Relaxed structures from a DFT study of the reaction Si* + WCl6(g) → [1 W in Si's place, with 2 Cl adsorbed]* + SiCl4(g) at a top Si atom (originally bonded to 4 O) on amorphous SiO2 with 1.4 free OH per nm²

They can include metastable forms and reference structures, such as a clean host or a free molecule. Learned potentials proposed many of the starting structures, and made any amorphous part.

A slab (Cl2H8O58Si28W), relaxed in r2SCAN+rVV10 with the first 34 atoms held:
97
Lattice="12.0481 0 0 -0.1842 12.0409 0 0 0 30" pbc="T T F"
H 6.495 8.504 6
H 1.397 2.37 6.221
H 5.891 4.253 6.189
H 11.44 11.547 6.235
O 0.269 11.591 6.618
O 0.771 2.226 6.933
O 8.161 3.645 7.092
H 10.633 4.226 7.212
Si 6.606 3.958 7.436
Si 6.571 8.685 7.449
Si 0.771 0.764 7.654
O 7.192 10.182 7.744
H 2.94 4.14 7.884
Si 9.444 3.98 8.027
O 5.941 2.668 8.148
O 7.549 7.546 8.092
O 5.076 8.57 8.086
O 2.237 0.405 8.21
O 6.488 5.182 8.481
O 9.145 0.083 8.704
O 11.695 0.874 8.784
O 9.067 5.368 8.81
O 3.884 10.753 8.875
O 9.703 2.679 8.951
Si 7.654 6.183 8.968
Si 7.948 10.878 9.001
Si 3.326 0.06 9.346
Si 10.2 1.178 9.301
Si 4.285 9.267 9.312
O 8.806 9.659 9.647
O 2.968 8.441 9.835
O 6.863 11.426 10.101
O 5.329 9.28 10.562
O 2.308 11.819 10.685
Si 3.04 4.292 9.371
O 3.083 5.885 9.548
O 4.47 1.141 9.64
Si 5.366 2.465 9.625
O 4.414 3.698 10.023
O 1.816 3.646 10.231
O 6.697 2.369 10.54
O 7.316 6.405 10.533
Si 2.846 7.045 10.622
O 10.4 1.081 10.88
O 1.398 6.823 11.32
Si 9.131 9.452 11.262
O 9.113 3.202 11.62
O 11.77 3.232 11.746
O 4.089 7.116 11.674
O 10.579 10.025 11.675
Si 7.075 11.543 11.698
Si 7.699 2.451 11.775
Si 1.338 3.362 11.765
O 8.971 7.919 11.756
Si 10.471 2.314 11.938
Si 5.016 8.43 11.946
Si 7.649 6.997 11.996
O 8.153 0.861 12.144
O 7.996 10.291 12.075
Si 2.002 0.303 12.153
O 1.996 1.943 12.239
O 6.424 7.92 12.531
O 0.316 11.821 12.464
O 5.77 11.805 12.612
O 1.686 4.668 12.706
Si 1.163 6.227 12.828
O 4.228 9.405 12.942
O 6.892 3 13.021
Si 11.285 10.715 12.979
O 7.829 5.819 13.094
O 2.852 11.715 13.239
O 10.364 1.625 13.362
O 11.69 6.293 13.422
O 1.921 7.387 13.713
O 0.145 9.547 13.681
O 10.086 11.331 13.92
Si 9.182 0.575 13.964
Si 3.62 10.486 13.972
Si 6.039 12.009 14.261
Si 1.293 8.708 14.443
O 7.628 11.649 14.391
Si 7.154 2.617 14.587
Si 7.875 5.462 14.687
O 9.98 7.886 14.726
O 8.566 1.877 14.85
O 6.002 1.483 14.853
O 9.509 5.216 14.923
O 2.521 9.676 14.868
O 4.859 11.068 14.869
W 10.829 6.466 15.135
O 7.143 4.108 15.224
H 7.636 7.534 15.486
O 7.284 6.646 15.596
O 0.465 8.07 15.733
Cl 0.665 5.091 15.859
H 0.997 7.538 16.344
Cl 10.449 6.705 17.4

A slab (Cl2H8O58Si28W), relaxed in r2SCAN+rVV10 with the first 34 atoms held:
97
Lattice="12.0481 0 0 -0.1842 12.0409 0 0 0 30" pbc="T T F"
H 6.495 8.504 6
H 1.397 2.37 6.221
H 5.891 4.253 6.189
H 11.44 11.547 6.235
O 0.269 11.591 6.618
O 0.771 2.226 6.933
O 8.161 3.645 7.092
H 10.633 4.226 7.212
Si 6.606 3.958 7.436
Si 6.571 8.685 7.449
Si 0.771 0.764 7.654
O 7.192 10.182 7.744
H 2.94 4.14 7.884
Si 9.444 3.98 8.027
O 5.941 2.668 8.148
O 7.549 7.546 8.092
O 5.076 8.57 8.086
O 2.237 0.405 8.21
O 6.488 5.182 8.481
O 9.145 0.083 8.704
O 11.695 0.874 8.784
O 9.067 5.368 8.81
O 3.884 10.753 8.875
O 9.703 2.679 8.951
Si 7.654 6.183 8.968
Si 7.948 10.878 9.001
Si 3.326 0.06 9.346
Si 10.2 1.178 9.301
Si 4.285 9.267 9.312
O 8.806 9.659 9.647
O 2.968 8.441 9.835
O 6.863 11.426 10.101
O 5.329 9.28 10.562
O 2.308 11.819 10.685
Si 3.024 4.293 9.384
O 4.462 1.148 9.638
Si 5.361 2.467 9.621
O 3.003 5.882 9.608
O 4.413 3.709 10.019
O 1.809 3.633 10.246
O 6.711 2.341 10.502
O 7.309 6.371 10.543
Si 2.841 7.069 10.665
O 10.388 1.081 10.879
Si 9.136 9.438 11.262
O 1.425 6.948 11.451
O 9.093 3.201 11.627
O 11.75 3.239 11.737
O 4.107 7.109 11.685
O 8.963 7.892 11.714
O 10.58 10.001 11.704
Si 7.072 11.522 11.695
Si 7.681 2.441 11.758
Si 1.318 3.372 11.781
Si 10.456 2.314 11.936
Si 5.029 8.431 11.943
Si 7.648 6.975 12.004
O 7.995 10.273 12.075
Si 1.993 0.306 12.154
O 8.139 0.85 12.155
O 1.97 1.952 12.254
O 6.434 7.917 12.537
O 0.31 11.815 12.472
O 5.761 11.774 12.594
O 1.662 4.699 12.716
Si 1.097 6.25 12.885
O 4.224 9.412 12.902
O 6.807 2.996 12.954
Si 11.274 10.716 13.014
O 7.811 5.815 13.145
O 2.878 11.749 13.22
O 11.553 6.081 13.287
O 10.333 1.617 13.352
O 0.118 9.582 13.764
Si 9.13 0.592 13.935
Si 3.615 10.49 13.936
O 10.042 11.347 13.907
O 1.6 7.313 14.016
Si 6.012 11.978 14.244
O 7.603 11.656 14.403
Si 7.017 2.61 14.527
Si 7.52 5.475 14.735
Cl 9.728 7.95 14.72
Si 1.21 8.791 14.687
O 5.908 1.449 14.796
O 8.468 1.932 14.767
O 2.544 9.694 14.812
O 4.864 11.019 14.853
Cl 11.539 3.687 15.022
W 10.723 5.824 14.96
O 6.808 4.077 15.173
H 6.887 7.549 15.247
O 9.026 5.25 15.376
O 6.681 6.634 15.457
O 0.715 8.664 16.203
O 11.568 6.283 16.353
H 0.279 7.867 16.52

A slab (Cl2H8O58Si28W), relaxed in r2SCAN+rVV10 with the first 34 atoms held:
97
Lattice="12.0481 0 0 -0.1842 12.0409 0 0 0 30" pbc="T T F"
H 6.495 8.504 6
H 1.397 2.37 6.221
H 5.891 4.253 6.189
H 11.44 11.547 6.235
O 0.269 11.591 6.618
O 0.771 2.226 6.933
O 8.161 3.645 7.092
H 10.633 4.226 7.212
Si 6.606 3.958 7.436
Si 6.571 8.685 7.449
Si 0.771 0.764 7.654
O 7.192 10.182 7.744
H 2.94 4.14 7.884
Si 9.444 3.98 8.027
O 5.941 2.668 8.148
O 7.549 7.546 8.092
O 5.076 8.57 8.086
O 2.237 0.405 8.21
O 6.488 5.182 8.481
O 9.145 0.083 8.704
O 11.695 0.874 8.784
O 9.067 5.368 8.81
O 3.884 10.753 8.875
O 9.703 2.679 8.951
Si 7.654 6.183 8.968
Si 7.948 10.878 9.001
Si 3.326 0.06 9.346
Si 10.2 1.178 9.301
Si 4.285 9.267 9.312
O 8.806 9.659 9.647
O 2.968 8.441 9.835
O 6.863 11.426 10.101
O 5.329 9.28 10.562
O 2.308 11.819 10.685
Si 3.04 4.29 9.37
O 4.47 1.14 9.64
Si 5.367 2.463 9.625
O 3.081 5.882 9.552
O 4.415 3.697 10.024
O 1.814 3.637 10.219
O 6.701 2.359 10.535
O 7.319 6.405 10.535
Si 2.844 7.046 10.622
O 10.394 1.082 10.88
O 1.394 6.833 11.316
Si 9.129 9.451 11.262
O 9.11 3.203 11.622
O 11.77 3.232 11.741
O 4.084 7.115 11.677
O 10.579 10.024 11.672
Si 7.072 11.54 11.698
Si 7.696 2.451 11.774
Si 1.338 3.36 11.756
O 8.967 7.92 11.763
Si 10.47 2.317 11.939
Si 5.01 8.431 11.947
Si 7.645 6.998 12.001
Si 1.998 0.306 12.15
O 7.995 10.291 12.075
O 8.151 0.859 12.155
O 1.999 1.946 12.234
O 6.418 7.922 12.532
O 0.305 11.836 12.451
O 5.764 11.802 12.606
O 1.694 4.671 12.685
Si 1.151 6.22 12.815
O 4.21 9.408 12.932
O 6.877 3.001 13.011
Si 11.281 10.727 12.972
O 7.823 5.823 13.103
O 2.839 11.716 13.241
O 10.359 1.63 13.363
O 11.67 6.26 13.387
O 1.877 7.375 13.728
O 0.146 9.575 13.69
O 10.075 11.336 13.91
Si 9.166 0.581 13.95
Si 3.606 10.484 13.97
Si 6.028 12.004 14.257
O 7.617 11.649 14.392
Si 1.279 8.702 14.454
Si 7.131 2.617 14.578
Si 7.874 5.446 14.691
O 5.983 1.48 14.843
O 8.546 1.882 14.835
O 10.004 7.797 14.795
O 9.503 5.138 14.909
O 2.509 9.675 14.868
O 4.849 11.062 14.864
W 10.854 6.348 15.126
O 7.11 4.106 15.219
H 7.754 7.498 15.548
O 7.338 6.634 15.626
O 0.504 8.002 15.735
Cl 0.617 4.916 15.759
H 0.043 8.561 16.372
Cl 10.538 6.602 17.413

A slab (Cl2H8O58Si28W), relaxed in r2SCAN+rVV10 with the first 34 atoms held:
97
Lattice="12.0481 0 0 -0.1842 12.0409 0 0 0 30" pbc="T T F"
H 6.495 8.504 6
H 1.397 2.37 6.221
H 5.891 4.253 6.189
H 11.44 11.547 6.235
O 0.269 11.591 6.618
O 0.771 2.226 6.933
O 8.161 3.645 7.092
H 10.633 4.226 7.212
Si 6.606 3.958 7.436
Si 6.571 8.685 7.449
Si 0.771 0.764 7.654
O 7.192 10.182 7.744
H 2.94 4.14 7.884
Si 9.444 3.98 8.027
O 5.941 2.668 8.148
O 7.549 7.546 8.092
O 5.076 8.57 8.086
O 2.237 0.405 8.21
O 6.488 5.182 8.481
O 9.145 0.083 8.704
O 11.695 0.874 8.784
O 9.067 5.368 8.81
O 3.884 10.753 8.875
O 9.703 2.679 8.951
Si 7.654 6.183 8.968
Si 7.948 10.878 9.001
Si 3.326 0.06 9.346
Si 10.2 1.178 9.301
Si 4.285 9.267 9.312
O 8.806 9.659 9.647
O 2.968 8.441 9.835
O 6.863 11.426 10.101
O 5.329 9.28 10.562
O 2.308 11.819 10.685
Si 3.019 4.292 9.374
O 4.463 1.152 9.642
Si 5.36 2.476 9.626
O 2.958 5.873 9.649
O 4.415 3.724 10.011
O 1.806 3.549 10.163
O 6.7 2.378 10.534
O 7.319 6.422 10.528
Si 2.791 7.078 10.691
O 10.416 1.095 10.881
Si 9.135 9.47 11.265
O 1.368 6.936 11.483
O 9.128 3.222 11.606
Si 1.377 3.35 11.725
O 11.8 3.258 11.747
O 4.058 7.145 11.717
O 10.583 10.036 11.685
Si 7.077 11.565 11.697
Si 7.707 2.478 11.764
O 8.97 7.939 11.779
Si 10.494 2.339 11.924
Si 7.645 7.015 11.99
Si 5.013 8.448 11.95
O 8.168 0.884 12.144
O 7.998 10.311 12.076
Si 2.013 0.3 12.155
O 2.004 1.935 12.224
O 6.422 7.934 12.533
O 0.342 11.792 12.495
O 1.861 4.684 12.565
O 5.773 11.849 12.599
Si 1.151 6.147 12.916
O 4.259 9.452 12.927
O 6.89 3.043 12.997
Si 11.285 10.71 13.009
O 7.807 5.841 13.086
O 2.899 11.771 13.225
O 10.377 1.678 13.362
O 11.768 5.636 13.563
O 0.049 9.523 13.77
Si 9.169 0.613 13.934
O 10.065 11.372 13.896
O 1.615 7.295 13.986
Si 3.62 10.516 13.954
Si 6.212 0.006 14.253
O 7.617 11.686 14.385
Si 7.138 2.661 14.566
Si 7.874 5.507 14.681
Si 1.195 8.754 14.659
O 5.987 1.527 14.833
O 8.549 1.919 14.801
O 2.509 9.704 14.78
O 9.491 5.325 14.888
O 4.862 11.095 14.86
Cl 0.901 3.367 15.057
O 7.148 4.146 15.217
W 11.241 4.887 15.259
H 7.35 7.602 15.322
O 7.271 6.685 15.59
O 0.674 8.588 16.163
O 11.833 6.056 16.32
H 0.334 7.735 16.453
Cl 10.407 3.424 16.839

A slab (Cl2H8O58Si28W), relaxed in r2SCAN+rVV10 with the first 34 atoms held:
97
Lattice="12.0481 0 0 -0.1842 12.0409 0 0 0 30" pbc="T T F"
H 6.495 8.504 6
H 1.397 2.37 6.221
H 5.891 4.253 6.189
H 11.44 11.547 6.235
O 0.269 11.591 6.618
O 0.771 2.226 6.933
O 8.161 3.645 7.092
H 10.633 4.226 7.212
Si 6.606 3.958 7.436
Si 6.571 8.685 7.449
Si 0.771 0.764 7.654
O 7.192 10.182 7.744
H 2.94 4.14 7.884
Si 9.444 3.98 8.027
O 5.941 2.668 8.148
O 7.549 7.546 8.092
O 5.076 8.57 8.086
O 2.237 0.405 8.21
O 6.488 5.182 8.481
O 9.145 0.083 8.704
O 11.695 0.874 8.784
O 9.067 5.368 8.81
O 3.884 10.753 8.875
O 9.703 2.679 8.951
Si 7.654 6.183 8.968
Si 7.948 10.878 9.001
Si 3.326 0.06 9.346
Si 10.2 1.178 9.301
Si 4.285 9.267 9.312
O 8.806 9.659 9.647
O 2.968 8.441 9.835
O 6.863 11.426 10.101
O 5.329 9.28 10.562
O 2.308 11.819 10.685
Si 3.113 4.325 9.331
O 3.143 5.918 9.488
Si 5.376 2.483 9.628
O 4.459 1.162 9.659
O 4.469 3.749 10.009
O 1.919 3.645 10.168
O 6.701 2.493 10.531
O 7.322 6.407 10.535
Si 2.856 7.035 10.589
O 10.463 1.174 10.9
O 1.388 6.756 11.237
Si 9.1 9.428 11.261
O 11.788 3.434 11.36
Si 1.332 3.389 11.65
O 10.557 9.999 11.646
Si 7.734 2.402 11.737
O 9.113 3.245 11.669
O 4.071 7.114 11.67
Si 7.119 11.558 11.693
Si 10.567 2.502 11.848
O 8.952 7.904 11.806
O 8.173 0.853 11.925
Si 5.002 8.428 11.949
Si 7.631 6.96 12.02
Si 1.956 0.305 12.13
O 7.994 10.274 12.096
O 1.878 1.941 12.183
O 0.288 11.78 12.439
O 6.398 7.883 12.539
O 1.714 4.632 12.672
O 5.875 11.747 12.724
Si 1.208 6.193 12.76
O 4.2 9.416 12.935
Si 11.278 10.672 12.934
O 6.942 2.809 13.061
O 7.825 5.75 13.09
O 2.793 11.719 13.233
O 10.955 2.218 13.381
O 11.799 6.184 13.516
O 1.962 7.387 13.589
O 0.074 9.475 13.648
O 10.104 11.333 13.886
H 10.243 2.063 14.018
Si 3.519 10.461 13.962
Si 1.232 8.613 14.404
Si 6.012 11.841 14.37
Si 7.4 2.39 14.551
O 8.79 1.482 14.674
Si 8.06 5.37 14.663
O 7.477 11.189 14.724
O 2.414 9.637 14.836
O 9.674 5.468 14.897
O 4.71 11.057 14.913
Si 8.938 11.9 14.868
O 6.246 1.32 14.996
O 7.643 3.859 15.182
W 11.278 6.314 15.353
O 7.273 6.452 15.557
O 0.43 7.785 15.552
O 0.057 5.107 16.178
H 7.745 6.832 16.306
Cl 9.611 11.643 16.756
Cl 10.015 7.463 16.953

A slab (Cl2H8O58Si28W), relaxed in r2SCAN+rVV10 with the first 34 atoms held:
97
Lattice="12.0481 0 0 -0.1842 12.0409 0 0 0 30" pbc="T T F"
H 6.495 8.504 6
H 1.397 2.37 6.221
H 5.891 4.253 6.189
H 11.44 11.547 6.235
O 0.269 11.591 6.618
O 0.771 2.226 6.933
O 8.161 3.645 7.092
H 10.633 4.226 7.212
Si 6.606 3.958 7.436
Si 6.571 8.685 7.449
Si 0.771 0.764 7.654
O 7.192 10.182 7.744
H 2.94 4.14 7.884
Si 9.444 3.98 8.027
O 5.941 2.668 8.148
O 7.549 7.546 8.092
O 5.076 8.57 8.086
O 2.237 0.405 8.21
O 6.488 5.182 8.481
O 9.145 0.083 8.704
O 11.695 0.874 8.784
O 9.067 5.368 8.81
O 3.884 10.753 8.875
O 9.703 2.679 8.951
Si 7.654 6.183 8.968
Si 7.948 10.878 9.001
Si 3.326 0.06 9.346
Si 10.2 1.178 9.301
Si 4.285 9.267 9.312
O 8.806 9.659 9.647
O 2.968 8.441 9.835
O 6.863 11.426 10.101
O 5.329 9.28 10.562
O 2.308 11.819 10.685
Si 3.109 4.332 9.335
O 3.142 5.925 9.49
Si 5.372 2.484 9.627
O 4.458 1.163 9.658
O 4.464 3.75 10.007
O 1.916 3.675 10.189
O 6.691 2.49 10.541
O 7.307 6.394 10.535
Si 2.859 7.038 10.595
O 10.447 1.163 10.9
O 11.773 3.413 11.342
O 1.393 6.776 11.251
Si 9.107 9.421 11.256
O 10.566 9.989 11.637
Si 7.726 2.392 11.744
O 9.103 3.237 11.672
Si 1.311 3.397 11.659
O 4.079 7.112 11.671
Si 7.122 11.547 11.692
Si 10.555 2.489 11.847
O 8.954 7.89 11.768
O 8.167 0.845 11.931
Si 5.008 8.427 11.947
Si 7.636 6.953 12.013
Si 1.953 0.315 12.127
O 8 10.265 12.094
O 1.886 1.955 12.186
O 0.272 11.817 12.412
O 6.405 7.882 12.547
O 1.629 4.644 12.701
O 5.876 11.727 12.724
Si 1.161 6.218 12.767
O 4.201 9.412 12.932
Si 11.296 10.677 12.911
O 6.944 2.793 13.076
O 7.836 5.759 13.099
O 2.778 11.71 13.236
O 10.95 2.212 13.38
O 11.716 6.307 13.445
O 1.961 7.353 13.634
O 0.167 9.513 13.577
O 10.124 11.323 13.877
H 10.242 2.053 14.02
Si 3.521 10.458 13.961
Si 1.253 8.622 14.401
Si 6.022 11.815 14.368
Si 7.402 2.356 14.562
O 8.795 1.45 14.68
Si 8.063 5.307 14.664
O 9.755 8.07 14.703
O 7.485 11.157 14.716
O 9.693 5.351 14.838
O 2.445 9.621 14.856
O 4.716 11.04 14.913
Si 8.95 11.866 14.859
O 6.249 1.288 15.003
W 10.842 6.828 15.068
O 7.624 3.819 15.208
H 7.32 7.253 15.47
O 0.353 7.858 15.519
O 7.281 6.311 15.655
Cl 9.619 11.592 16.748
Cl 10.724 6.43 17.317
